Relaxed surfaces of PbCd15Ge8Si8P32 (P-4)

Miller indices refer to the conventional cell with roughly a = 11.5 Å, c = 10.6 Å. A slab's termination, or an adsorbate's site, needn't be the most stable one. Unless it was free, the lattice is the bulk crystal's, which may come from another functional.

A (110) slab (30 Cd, 16 Ge, 64 P, 2 Pb and 16 Si atoms), relaxed in r2SCAN with the first 56 atoms held:
128
Lattice="10.6261 0 0 0 16.3046 0 0 0 29.0352" pbc="T T F"
Cd 2.673 2.042 11.428
Si 7.964 2.031 11.432
Si 2.675 6.089 11.393
Cd 7.959 6.13 11.394
Cd 2.667 10.225 11.445
Si 7.951 10.226 11.404
Si 2.662 14.27 11.436
Cd 7.953 14.265 11.425
P 6.659 0.189 11.559
P 1.353 4.255 11.569
P 6.68 8.358 11.571
P 1.353 12.433 11.572
P 9.251 2.125 13.282
P 3.946 6.256 13.261
P 9.145 10.512 13.274
P 3.967 14.397 13.278
Cd 0 0 13.467
Ge 5.313 0 13.467
Ge 10.613 4.006 13.468
Cd 5.328 4.086 13.46
Pb 0 8.152 13.467
Ge 5.313 8.152 13.467
Cd 5.328 12.218 13.474
Ge 10.613 12.298 13.466
P 3.967 1.908 13.656
P 9.145 5.793 13.66
P 3.946 10.048 13.673
P 9.251 14.179 13.652
P 1.353 3.872 15.362
P 6.68 7.946 15.363
P 1.353 12.05 15.365
P 6.659 16.116 15.375
Si 2.662 2.035 15.498
Cd 7.953 2.039 15.509
Cd 2.667 6.08 15.489
Si 7.951 6.079 15.53
Si 2.675 10.215 15.541
Cd 7.959 10.174 15.54
Cd 2.673 14.263 15.506
Si 7.964 14.274 15.502
P 1.375 0.185 15.592
P 6.691 12.412 15.644
P 6.645 4.256 15.662
P 1.481 8.346 15.827
P 9.273 14.409 17.339
P 3.935 2.177 17.36
P 9.273 6.254 17.364
P 3.981 10.348 17.363
Ge 0.013 -0.001 17.473
Cd -0.001 4.076 17.543
Ge 5.281 4.076 17.543
Cd 5.298 8.145 17.533
Cd 0.001 12.228 17.543
Ge 5.345 12.228 17.543
Cd 5.298 0.007 17.553
Ge 0.013 8.154 17.613
P 1.246 3.898 6.934
P 6.548 7.959 6.944
P 1.235 12.054 6.917
P 6.565 16.113 6.932
P 1.171 8.457 7.287
P 1.146 0.302 7.393
P 6.507 4.344 7.37
P 6.485 12.52 7.376
Cd 7.625 1.998 7.684
Cd 2.297 6.111 7.665
Cd 7.59 10.166 7.693
Cd 2.26 14.258 7.68
Si 2.223 2.224 7.836
Si 7.542 6.285 7.826
Si 2.225 10.378 7.803
Si 7.548 14.445 7.838
P 3.987 2.121 9.175
P 9.309 6.207 9.163
P 3.971 10.294 9.174
P 9.3 14.36 9.195
Cd 0.08 4.02 9.291
Cd 5.371 8.105 9.302
Ge 10.623 8.155 9.281
Cd 0.08 12.182 9.285
Ge 5.273 12.247 9.348
Cd 5.382 16.246 9.284
Ge 10.613 0.003 9.392
Ge 5.314 4.055 9.352
P 9.28 1.908 9.623
P 3.984 5.958 9.59
P 9.289 10.064 9.601
P 3.94 14.15 9.597
P 1.464 7.957 11.094
P 6.666 3.886 11.273
P 6.629 12.049 11.256
P 1.361 16.12 11.298
P 9.271 1.893 17.698
P 3.923 5.975 17.736
P 9.265 10.05 17.743
P 3.962 14.123 17.712
P 6.687 3.866 19.399
P 6.713 12.081 19.418
P 1.334 16.094 19.381
P 1.343 7.962 19.506
Cd 2.678 1.982 19.63
Si 8 2.019 19.574
Si 2.647 6.118 19.615
Si 7.968 10.209 19.6
Si 2.658 14.269 19.553
P 6.717 0.145 19.719
P 1.38 4.232 19.749
Cd 8.008 6.059 19.655
P 6.71 8.312 19.717
Cd 2.724 10.126 19.657
P 1.418 12.363 19.715
Cd 8.098 14.271 19.662
Ge 4.897 0.2 21.123
Ge 4.906 8.348 21.14
Ge 10.23 12.427 21.132
Cd 4.949 4.025 21.249
Ge 10.178 4.269 21.152
Cd 4.94 12.175 21.246
Cd 10.201 8.1 21.332
P 9.135 2.224 21.486
P 3.789 6.335 21.533
P 9.072 10.437 21.538
P 3.753 14.501 21.499
Pb 0.372 0.04 21.953
P 3.812 1.896 22.027
P 9.23 14.182 21.998
P 9.086 5.953 22.071
P 3.838 10.047 22.061

A (110) slab (30 Cd, 16 Ge, 64 P, 2 Pb and 16 Si atoms), relaxed in r2SCAN with the first 60 atoms held:
128
Lattice="10.6261 0 0 0 16.3046 0 0 0 29.2125" pbc="T T F"
Pb 0 0 11.49
Ge 5.313 0 11.49
Cd 5.328 4.066 11.498
Ge 10.613 4.146 11.489
Cd 0 8.152 11.49
Ge 5.313 8.152 11.49
Cd 5.328 12.238 11.483
Ge 10.613 12.159 11.492
P 3.946 1.896 11.696
P 9.251 6.027 11.675
P 3.967 10.06 11.679
P 9.145 13.945 11.684
P 1.353 3.897 13.389
P 6.659 7.963 13.398
P 1.353 12.024 13.386
P 6.68 16.099 13.386
Cd 2.673 6.11 13.53
Si 7.964 6.121 13.525
Si 2.662 10.187 13.521
Cd 7.953 10.192 13.532
Cd 2.667 14.232 13.512
Cd 7.959 2.022 13.563
Si 2.675 2.063 13.564
P 1.375 8.337 13.616
Si 7.951 14.231 13.553
P 6.691 4.259 13.668
P 6.645 12.408 13.686
P 1.481 0.193 13.85
P 3.981 2.195 15.387
P 9.273 6.257 15.362
P 3.935 10.33 15.383
P 9.273 14.406 15.388
Ge 0.013 8.151 15.497
Ge 0.013 0.001 15.636
Cd 0.001 4.076 15.567
Ge 5.345 4.076 15.567
Cd 5.298 8.159 15.577
Cd -0.001 12.228 15.567
Ge 5.281 12.228 15.567
Cd 5.298 16.297 15.557
P 3.981 5.957 15.746
P 9.273 10.051 15.745
P 3.935 14.127 15.75
P 9.273 1.895 15.771
P 1.481 7.959 17.283
P 6.645 12.049 17.447
P 6.691 3.893 17.465
P 1.375 16.12 17.518
Cd 2.673 2.042 17.603
Si 7.964 2.031 17.608
Si 2.675 6.089 17.569
Cd 7.959 6.13 17.57
Cd 2.667 10.225 17.621
Si 7.951 10.226 17.58
Si 2.662 14.27 17.612
Cd 7.953 14.265 17.601
P 6.659 0.189 17.735
P 1.353 4.255 17.744
P 6.68 8.358 17.747
P 1.353 12.433 17.747
P 9.083 14.392 6.941
P 3.808 2.193 6.96
P 9.134 6.273 6.97
P 3.799 10.314 6.959
P 9.07 1.838 7.461
P 3.725 5.901 7.485
P 9.076 9.963 7.505
P 3.794 14.007 7.466
Cd 4.912 0.048 7.746
Cd 10.244 4.137 7.741
Cd 10.226 12.287 7.741
Ge 10.223 16.121 7.742
Cd 4.912 8.193 7.756
Ge 4.871 3.906 7.85
Ge 10.21 7.963 7.893
Ge 4.9 11.994 7.866
P 1.492 16.183 8.97
P 6.674 3.939 9.276
P 1.397 8.017 9.306
P 6.698 12.065 9.291
Cd 8.009 14.325 9.32
Cd 2.722 2.13 9.385
Si 7.943 2.06 9.385
Si 2.655 6.126 9.439
Cd 8.01 6.161 9.36
Si 7.958 10.177 9.433
Cd 2.714 10.255 9.376
Si 2.658 14.262 9.37
P 6.67 0.198 9.608
P 1.348 4.287 9.616
P 6.66 8.334 9.608
P 1.339 12.426 9.604
P 9.145 2.326 11.29
P 3.951 6.249 11.301
P 9.236 10.284 11.306
P 3.919 14.418 11.269
P 9.279 2.135 19.436
P 3.936 6.271 19.419
P 9.296 10.337 19.405
P 3.965 14.394 19.431
Ge 5.299 8.164 19.644
Ge 10.617 4.047 19.668
Cd 5.367 4.141 19.725
Ge 0.048 12.234 19.699
Cd 5.393 12.282 19.741
Ge 5.3 16.298 19.651
Cd 0.089 0.038 19.779
P 3.994 1.948 19.846
P 9.186 5.906 19.836
Pb 0.264 8.12 19.847
P 3.992 10.111 19.831
P 9.317 14.163 19.84
Si 2.246 1.904 21.209
Si 7.46 5.869 21.2
Si 7.556 14.07 21.183
Cd 7.571 2.062 21.339
Cd 7.599 10.189 21.334
Si 2.456 10.111 21.445
Cd 2.295 14.349 21.379
Cd 2.469 6.238 21.543
P 1.224 3.86 21.641
P 6.464 7.839 21.634
P 6.486 15.996 21.631
P 1.222 11.985 21.709
P 1.257 0.248 22.132
P 6.473 4.218 22.135
P 6.574 12.398 22.088
P 1.721 8.487 22.583

A (101) slab (30 Cd, 16 Ge, 64 P, 2 Pb and 16 Si atoms), relaxed in r2SCAN with the first 61 atoms held:
128
Lattice="11.5291 0 0 0 15.6791 0 0 0 28.4126" pbc="T T F"
P 4.131 1.022 11.183
P 9.843 1.018 11.218
P 4.393 5.096 11.169
P 4.551 8.786 11.25
Ge 5.765 10.781 11.242
Cd 11.493 14.725 11.249
Cd 0 2.963 11.266
Cd 5.765 2.963 11.265
Si 0.008 6.864 11.308
Si 5.767 6.881 11.274
P 10.334 8.783 11.268
Ge 0 10.802 11.265
Cd 5.766 14.708 11.256
P 4.308 12.59 11.429
P 10.043 12.607 11.46
P 1.805 14.526 13.045
P 1.486 10.85 13.08
P 7.222 10.821 13.06
Ge 2.932 0.87 13.176
Ge 8.598 0.889 13.194
Cd 2.879 4.773 13.232
Cd 8.65 4.776 13.229
P 1.203 6.732 13.205
P 6.98 6.741 13.177
Cd 2.88 8.681 13.199
Cd 8.659 8.695 13.228
Si 2.925 12.596 13.2
Si 8.604 12.585 13.21
P 7.431 14.526 13.219
P 1.413 2.654 13.389
P 7.136 2.694 13.384
P 4.367 0.881 15.024
P 9.997 1.055 15.037
P 9.724 12.273 15.121
P 4.098 12.447 15.135
Si 5.762 2.653 15.171
Si 11.521 2.688 15.156
P 4.549 4.561 15.187
P 10.326 4.589 15.18
Ge 0 6.585 15.195
Ge 5.765 6.564 15.172
Cd 0.036 10.467 15.173
Cd 5.763 10.475 15.157
Pb 0 14.403 15.172
Cd 5.765 14.403 15.171
P 4.282 8.369 15.338
P 10.057 8.39 15.363
P 1.472 6.605 17.007
P 7.247 6.582 16.985
Cd 2.895 0.558 17.108
P 1.195 2.492 17.066
P 6.978 2.474 17.068
Cd 8.649 4.425 17.122
Cd 2.87 4.453 17.138
Si 2.89 8.362 17.119
Si 8.639 8.358 17.123
P 7.398 10.241 17.137
P 1.687 10.275 17.137
Ge 8.597 12.239 17.148
Cd 8.634 0.505 17.157
Ge 2.931 12.256 17.169
Pb 0.154 7.072 6.996
P 4.223 9.424 6.995
P 10.053 9.379 7.001
P 3.865 5.185 7.171
P 9.682 5.227 7.181
P 4.508 12.968 7.18
P 10.254 12.968 7.18
P 4.148 1.028 7.452
P 9.906 1.026 7.46
Cd 5.29 7.205 7.714
Cd 5.404 3.286 7.77
Cd 11.163 3.274 7.771
Si 5.344 11.019 7.844
Si 11.11 11.023 7.824
Ge 5.432 14.896 7.981
Ge 11.204 14.896 7.962
Ge 8.721 5.103 9.249
Cd 2.902 8.925 9.232
Cd 8.781 8.859 9.198
P 1.543 15.019 9.214
P 7.316 15.013 9.209
Si 2.878 1.193 9.297
Si 8.633 1.195 9.303
P 1.668 3.076 9.304
P 7.444 3.093 9.293
Ge 2.958 5.074 9.267
P 1.235 10.941 9.295
P 7.024 10.876 9.274
Cd 8.644 12.839 9.269
Cd 2.901 12.87 9.262
P 1.393 6.843 9.503
P 7.169 6.873 9.474
P 10.109 5.114 11.169
P 7.137 14.073 17.304
P 1.498 14.069 17.464
P 4.114 8.228 19.003
P 9.872 8.24 19.002
P 4.396 12.292 19.027
P 10.113 12.313 18.988
P 4.532 0.294 19.083
P 10.317 0.282 19.09
Ge 5.747 2.267 19.072
Ge 11.513 2.267 19.076
Cd 0.001 6.299 19.127
Cd 5.782 6.294 19.107
P 4.364 4.175 19.231
P 10.128 4.174 19.223
Cd 0.063 10.209 19.183
Cd 5.852 10.176 19.228
Si 0.057 14.056 19.242
Si 5.823 14.077 19.187
Si 2.534 4.226 20.393
Si 8.3 4.239 20.393
Cd 2.504 0.148 20.627
Cd 8.286 0.193 20.628
Ge 2.449 8.099 20.581
Ge 8.224 8.118 20.599
Cd 2.425 11.972 20.699
Cd 8.185 11.98 20.7
P 1.349 2.47 20.955
P 7.11 2.489 20.959
P 1.605 6.049 21.213
P 7.37 6.062 21.205
P 6.724 13.994 21.19
P 0.935 13.958 21.255
P 1.335 9.772 21.465
P 7.127 9.788 21.51

A (112) slab (45 Cd, 24 Ge, 96 P, 3 Pb and 24 Si atoms), relaxed in r2SCAN with the first 64 atoms held:
192
Lattice="16.3046 0 0 0 19.4616 0 0 0 26.8129" pbc="T T F"
Cd 0.007 5.288 11.7
Ge 4.076 5.27 11.692
Cd 8.145 5.271 11.711
Ge 12.228 5.305 11.745
P 8.341 7.84 11.662
P 0.206 7.86 11.673
Cd 4.076 15.019 11.719
Cd 12.228 15.018 11.718
Ge 0.001 15.084 11.692
P 4.255 17.582 11.663
P 12.433 17.584 11.661
P 3.896 7.591 11.808
P 12.045 7.631 11.836
Ge 8.151 14.967 11.768
P 16.12 17.404 11.806
P 7.959 17.265 12.022
P 13.945 10.957 12.598
P 1.908 1.296 12.713
P 10.048 1.299 12.687
P 6.027 11.008 12.691
Si 2.074 8.415 12.83
Cd 6.113 8.434 12.82
Si 10.183 8.446 12.825
Cd 14.283 8.411 12.842
P 2.36 10.633 12.809
Cd 2.042 18.184 12.846
Cd 10.225 18.196 12.831
Si 14.27 18.186 12.832
P 6.256 0.954 12.912
P 14.397 0.98 12.92
P 10.277 10.698 12.893
Si 6.089 18.157 12.866
Ge 0 1.873 13.944
Ge 8.152 1.873 13.944
P 4.256 4.44 13.862
P 12.412 4.449 13.91
Pb 0 11.604 13.944
Ge 4.146 11.595 13.934
Cd 8.152 11.604 13.944
Ge 12.159 11.598 13.932
P 8.337 14.135 13.936
P 0.193 14.389 13.896
Cd 4.086 1.875 13.961
Cd 12.218 1.887 13.953
P 16.116 4.206 14.03
P 3.897 13.933 14.041
P 12.024 13.93 14.043
P 7.946 4.208 14.054
P 1.898 7.6 14.939
P 10.048 7.621 14.925
P 14.127 17.321 14.915
Cd 2.039 5.025 15.041
Si 6.079 5.042 15.028
Cd 10.174 5.054 15.029
P 5.957 17.343 14.956
Si 14.274 5.025 15.054
P 6.254 7.3 15.134
P 14.409 7.279 15.148
Si 2.063 14.802 15.053
Cd 6.11 14.772 15.07
Si 10.187 14.759 15.066
Cd 14.232 14.754 15.074
P 10.33 17.014 15.115
P 2.195 17.042 15.152
P 15.166 4.646 6.788
P 12.953 4.858 6.827
P 4.418 5.075 6.864
P 0.277 14.919 6.979
P 8.397 14.872 6.977
P 7.816 4.769 7.159
P 3.77 14.576 7.218
P 11.891 14.604 7.215
Ge 8.945 2.887 7.577
Cd 11.696 2.894 7.718
Cd 7.717 12.618 7.69
Ge 4.86 12.68 7.675
Ge 13.018 12.735 7.681
Cd 15.896 12.686 7.741
Cd 4.037 2.893 7.836
Ge 0.459 3.456 7.976
P 14.01 18.046 7.983
P 1.806 8.137 8.057
P 9.986 8.208 8.061
Cd 14.265 15.524 8.131
P 5.882 17.98 8.069
Cd 2.284 5.669 8.233
Cd 6.124 15.428 8.204
P 6.239 7.798 8.296
P 14.363 7.917 8.349
P 10.346 17.508 8.293
P 2.17 17.562 8.297
Si 6.019 5.563 8.351
Si 10.046 15.235 8.411
Si 1.945 15.315 8.399
Si 14.16 5.73 8.515
Cd 9.861 5.754 8.464
Cd 4.015 8.625 9.297
Cd 16.196 18.337 9.26
P 0.174 1.661 9.387
Ge 0.025 8.569 9.419
Ge 8.152 8.566 9.401
Cd 12.124 8.68 9.378
Ge 4.04 18.315 9.446
Pb 8.101 18.334 9.423
Ge 12.275 18.326 9.432
P 8.292 1.629 9.506
P 4.255 11.301 9.475
P 12.392 11.357 9.48
P 3.833 1.218 9.636
P 12.001 1.229 9.601
P 7.93 10.946 9.572
P 16.101 10.963 9.597
P 5.979 4.703 10.471
P 14.126 4.701 10.519
Cd 1.995 11.914 10.508
P 10.051 14.44 10.537
P 1.909 14.466 10.515
Si 2 2.126 10.632
Cd 6.022 2.146 10.647
Si 10.191 2.103 10.634
Cd 14.215 2.109 10.592
P 2.174 4.388 10.636
P 10.362 4.377 10.63
Si 6.116 11.842 10.618
Cd 10.11 11.869 10.573
Si 14.27 11.888 10.573
P 6.266 14.12 10.646
P 14.424 14.15 10.627
P 8.248 0.979 16.042
P 4.196 10.71 16.042
P 12.329 10.705 16.034
P 0.094 0.996 16.053
Ge 8.155 8.237 16.144
Cd 0.001 17.886 16.146
Ge 12.222 17.999 16.134
Cd 4.088 8.126 16.176
Cd 12.225 8.118 16.168
Ge 0.002 8.219 16.153
Cd 8.167 17.868 16.154
Ge 4.077 18.015 16.177
P 11.935 0.863 16.343
P 3.784 0.864 16.357
P 7.873 10.56 16.35
P 16.033 10.558 16.465
Cd 6.06 1.708 17.24
P 14.088 4.241 17.176
P 6.006 4.266 17.163
P 1.884 13.997 17.168
P 10.045 13.98 17.192
Si 1.824 1.623 17.316
Si 9.973 1.643 17.292
Cd 14.208 1.687 17.261
P 2.255 3.851 17.344
P 10.305 3.895 17.319
Si 5.926 11.341 17.311
Cd 10.133 11.424 17.257
Si 14.019 11.373 17.324
Cd 2.063 11.458 17.292
P 6.337 13.576 17.362
P 14.484 13.586 17.36
Cd 0.094 4.939 17.943
Cd 4.196 14.704 17.945
Cd 12.334 14.719 17.956
P 8.551 7.44 18.367
P 0.394 7.499 18.398
P 4.46 17.247 18.416
P 12.604 17.259 18.394
P 4.126 6.876 18.547
P 12.255 6.889 18.544
P 0.029 16.647 18.513
P 8.191 16.655 18.529
Ge 4.162 4.454 18.726
Ge 12.23 4.464 18.723
Si 2.512 8.28 18.815
Si 10.626 8.277 18.821
Ge 0.068 14.234 18.761
Ge 8.215 14.228 18.771
Si 6.566 18.042 18.838
Si 14.711 18.036 18.836
Pb 8.174 4.644 18.884
Cd 6.219 8.343 19.047
Cd 14.33 8.354 19.055
Cd 2.1 18.11 19.072
Cd 10.256 18.138 19.065
P 7.052 0.64 19.421
P 15.212 0.623 19.43
P 1.129 0.925 19.418
P 9.27 0.957 19.402
P 3.016 10.331 19.433
P 11.128 10.337 19.413
P 5.236 10.617 19.401
P 13.343 10.632 19.408

A (201) slab (45 Cd, 24 Ge, 96 P, 3 Pb and 24 Si atoms), relaxed in r2SCAN with the first 80 atoms held:
192
Lattice="11.5291 0 0 0 24.178 0 0 0 29.0212" pbc="T T F"
P 4.098 1.98 11.634
P 1.195 8.02 11.612
P 6.978 8.004 11.619
P 4.131 14.068 11.587
P 9.843 14.076 11.62
P 6.98 20.126 11.625
P 9.724 1.811 11.677
P 1.203 20.125 11.654
Cd 0.036 0.118 12.31
Cd 5.763 0.121 12.293
Cd 2.895 6.204 12.277
Cd 8.634 6.17 12.34
Cd 5.766 12.206 12.299
Cd 11.493 12.219 12.287
Cd 2.879 18.28 12.313
Cd 8.65 18.282 12.31
P 4.308 10.257 13.148
P 1.413 16.326 13.147
P 7.136 16.362 13.129
P 4.282 22.364 13.144
P 7.162 4.228 13.164
P 10.043 10.284 13.171
P 10.057 22.391 13.161
P 1.532 4.283 13.33
Ge 2.932 14.569 13.521
Ge 8.598 14.593 13.532
Ge 8.597 2.434 13.607
Ge 2.931 2.456 13.621
Ge 0 8.513 13.57
Ge 5.765 8.485 13.555
Ge 0 20.63 13.586
Ge 5.765 20.602 13.57
P 1.805 12.612 14.051
P 7.398 0.539 14.242
P 1.687 0.571 14.23
P 4.551 6.6 14.207
P 10.334 6.603 14.225
P 7.431 12.668 14.216
P 4.549 18.712 14.232
P 10.326 18.736 14.216
Si 5.767 4.805 14.846
Si 2.925 10.835 14.822
Si 8.604 10.828 14.835
Si 5.762 16.901 14.833
Si 11.521 16.929 14.808
Si 2.89 22.933 14.832
Si 8.639 22.931 14.837
Si 0.008 4.799 14.883
P 9.997 15.345 15.223
P 4.393 3.082 15.324
P 10.116 3.077 15.284
P 1.486 9.144 15.272
P 7.222 9.11 15.263
P 4.367 15.176 15.266
P 1.472 21.234 15.294
P 7.247 21.205 15.28
Cd 0 1.094 16.104
Cd 5.765 1.094 16.104
Cd 2.88 7.131 16.086
Cd 8.659 7.153 16.109
Pb 0 13.183 16.104
Cd 5.765 13.182 16.104
Cd 2.87 19.24 16.113
Cd 8.649 19.208 16.107
P 1.203 5.288 16.721
P 6.98 5.288 16.692
P 9.724 11.151 16.744
P 4.098 11.32 16.701
P 6.978 17.344 16.686
P 1.195 17.361 16.679
P 4.131 23.409 16.654
P 9.843 23.416 16.687
Cd 2.895 15.544 17.344
Cd 2.879 3.442 17.38
Cd 8.65 3.444 17.377
Cd 0.036 9.458 17.377
Cd 5.763 9.461 17.36
Cd 8.634 15.51 17.407
Cd 5.766 21.546 17.366
Cd 11.493 21.56 17.354
Cd 10.986 2.963 7.839
P 9.921 0.683 7.927
P 4.028 12.75 7.931
Cd 10.883 15.166 7.9
P 6.97 18.797 7.915
P 3.98 0.731 7.953
Cd 5.635 2.506 8.025
P 7.058 6.604 7.955
P 1.131 6.723 7.958
Cd 2.817 8.481 8.016
Cd 8.625 8.469 8
P 9.848 12.884 7.983
Cd 5.777 14.414 8.01
P 1.13 19.013 8.031
Cd 8.572 20.627 8.005
Cd 2.379 21.249 7.965
Ge 0.227 11.301 8.148
Ge 5.977 11.168 8.171
Ge 5.903 23.309 8.154
Ge 8.934 4.987 8.302
Ge 2.996 5.127 8.271
Ge 8.869 17.205 8.304
Ge 0.265 23.267 8.317
Ge 2.562 17.501 8.992
P 1.695 3.305 9.127
P 1.683 15.409 9.067
P 4.618 21.5 9.13
P 4.749 9.336 9.218
P 10.466 9.45 9.239
P 7.588 3.283 9.272
P 7.577 15.437 9.273
P 10.415 21.551 9.298
Si 8.635 1.316 9.696
Si 5.784 19.645 9.708
Si 2.858 1.404 9.794
Si 5.807 7.383 9.762
Si 0.009 7.509 9.758
Si 2.897 13.485 9.751
Si 8.645 13.474 9.776
Si 11.448 19.615 9.864
P 4.299 5.773 10.208
P 1.397 11.887 10.202
P 7.155 11.855 10.206
P 4.402 17.91 10.226
P 7.127 23.931 10.184
P 10.054 5.836 10.279
P 10.047 17.926 10.262
P 1.437 23.933 10.279
Cd 2.89 9.943 11.016
Cd 8.63 9.935 11.04
Cd 5.788 15.896 11.041
Cd 5.759 3.866 11.063
Cd 11.489 15.967 11.07
Cd 2.922 21.973 11.051
Cd 8.594 22.055 11.088
Pb 0.009 3.784 11.151
P 7.194 1.433 18.033
P 4.358 7.451 17.982
P 7.139 13.586 18.05
P 10.035 19.654 18.043
P 1.306 1.539 18.211
P 4.257 19.588 18.229
P 10.003 7.565 18.252
Ge 11.441 17.929 18.508
Ge 5.721 5.731 18.564
Ge 2.898 24.012 18.612
Ge 0.048 5.891 18.7
Ge 8.536 11.878 18.655
Ge 5.861 17.92 18.724
Ge 8.606 23.9 18.679
Ge 3.037 11.754 18.835
P 1.58 13.707 18.872
P 7.463 9.927 19.225
P 1.626 22.143 19.205
P 4.681 3.802 19.348
P 10.185 16.165 19.286
P 10.321 4.056 19.363
P 1.96 9.72 19.44
P 4.702 15.967 19.425
P 7.578 21.913 19.47
Si 6.009 1.962 19.828
Si 3.287 7.863 19.841
Si 5.989 14.009 19.899
Si 11.139 14.284 19.918
Si 2.847 20.343 19.858
Si 11.427 2.146 19.952
Si 8.674 8.186 20.016
Si 9.003 20.056 19.955
P 1.112 18.816 20.31
P 4.313 0.499 20.404
P 1.573 6.484 20.448
P 6.841 6.712 20.402
P 7.223 18.704 20.543
P 9.562 0.809 20.602
P 4.464 12.45 20.575
P 9.492 12.832 20.63
Cd 2.492 16.584 20.72
Cd 2.561 4.161 20.772
Cd 5.346 22.274 20.84
Cd 8.221 4.475 20.894
Cd 5.566 10.188 20.87
Cd 8.188 16.429 20.897
Cd 0.132 8.945 21.034
P 1.516 14.246 21.041
P 7.748 1.99 21.397
P 5.028 7.725 21.436
P 1.524 1.993 21.484
P 7.723 14.005 21.465
P 10.943 19.738 21.468
P 3.566 20.748 21.875
Pb 1.091 22.151 21.938
P 9.517 8.315 21.998
